Relaxed structures: MoTe2 on PbBi2Te4

In the stack, the two sheets are strained by up to about 3% to share a cell.

The stack (Bi8Mo7Pb4Te30), relaxed in r2SCAN+rVV10:
49
Lattice="9.1186 0 0 -4.5593 7.8969 0 0 0 32.6792" pbc="T T F"
Te 2.28 1.316 7.108
Te 6.839 1.317 7.108
Te 0 5.265 7.109
Te 4.559 5.264 7.108
Bi -0.001 2.634 8.728
Bi 4.559 2.632 8.726
Bi -2.279 6.581 8.727
Bi 2.28 6.58 8.729
Te 4.559 0 10.734
Te 9.117 -0.001 10.734
Te -2.278 3.948 10.735
Te 2.279 3.95 10.733
Pb 2.28 1.314 12.666
Pb 6.841 1.315 12.663
Pb 0 5.263 12.665
Pb 4.558 5.269 12.665
Te 0 2.634 14.601
Te 4.553 2.628 14.594
Te -2.284 6.587 14.599
Te 2.289 6.578 14.603
Bi 4.556 0.008 16.599
Bi 2.285 3.947 16.602
Bi 6.836 3.944 16.595
Bi -4.559 7.896 16.616
Te 2.292 1.311 18.241
Te 6.832 1.323 18.242
Te -0.012 5.256 18.203
Te 4.566 5.271 18.238
Te 4.221 0.92 22.039
Te 0.952 2.056 22.048
Te 6.826 3.185 22.039
Te -2.942 6.566 22.039
Te 2.918 7.68 22.045
Te 3.558 4.301 22.051
Te 0.316 5.437 22.075
Mo 0.311 0.169 23.878
Mo 6.175 1.299 23.873
Mo 2.914 2.421 23.879
Mo -0.345 3.553 23.89
Mo 5.519 4.684 23.875
Mo 2.27 5.811 23.895
Mo -0.995 6.944 23.886
Te 4.224 0.924 25.712
Te 0.962 2.047 25.715
Te 6.816 3.179 25.711
Te 3.571 4.299 25.716
Te 0.308 5.437 25.722
Te -2.95 6.562 25.712
Te 2.918 7.698 25.715
